Relaxed point defects in YAlO3 (P63cm)

Each is one defect in a periodic cell, named by the atoms that it adds and removes. Nearby atoms may have rearranged, and its site needn't be the most stable one. Unless it was free, the lattice is the bulk crystal's, which may come from another functional.

One interstitial H atom (Al6HO18Y6, net moment 1 μB), relaxed in r2SCAN with the lattice free:
31
Lattice="2.979 5.1676 0.002 2.9858 -5.1714 -0.0041 0.0039 -0.0068 -11.4357" pbc="T T T"
Al 1.995 -3.447 -11.39
Al 2 -0.005 -11.387
Al 1.991 3.437 -11.385
O 2.993 -1.726 -11.224
O 2.986 1.717 -11.222
O 2.076 -3.586 -9.59
O 1.843 -0.008 -9.585
O 2.072 3.572 -9.583
Y 2.994 -1.73 -8.724
Y 2.989 1.714 -8.722
Y 0.01 -0.008 -8.244
O 4.054 -3.324 -7.472
O 1.081 -1.864 -7.477
O 3.839 -0.001 -7.47
H 1.99 -3.436 -6.21
O 0.053 -0.082 -5.879
Al 3.977 -3.441 -5.668
Al 1.01 -1.741 -5.665
Al 3.979 0.008 -5.666
O 3.024 -1.662 -5.49
O 2.914 1.722 -5.488
O 3.881 -3.576 -3.867
O 0.936 -1.611 -3.861
O 4.144 0.023 -3.865
Y 2.99 -1.717 -2.994
Y 2.978 1.724 -2.992
Y 0.004 0.003 -2.532
O 1.921 -3.318 -1.746
O 2.139 0.002 -1.747
O 1.916 3.321 -1.745
O 0.005 0 -0.163
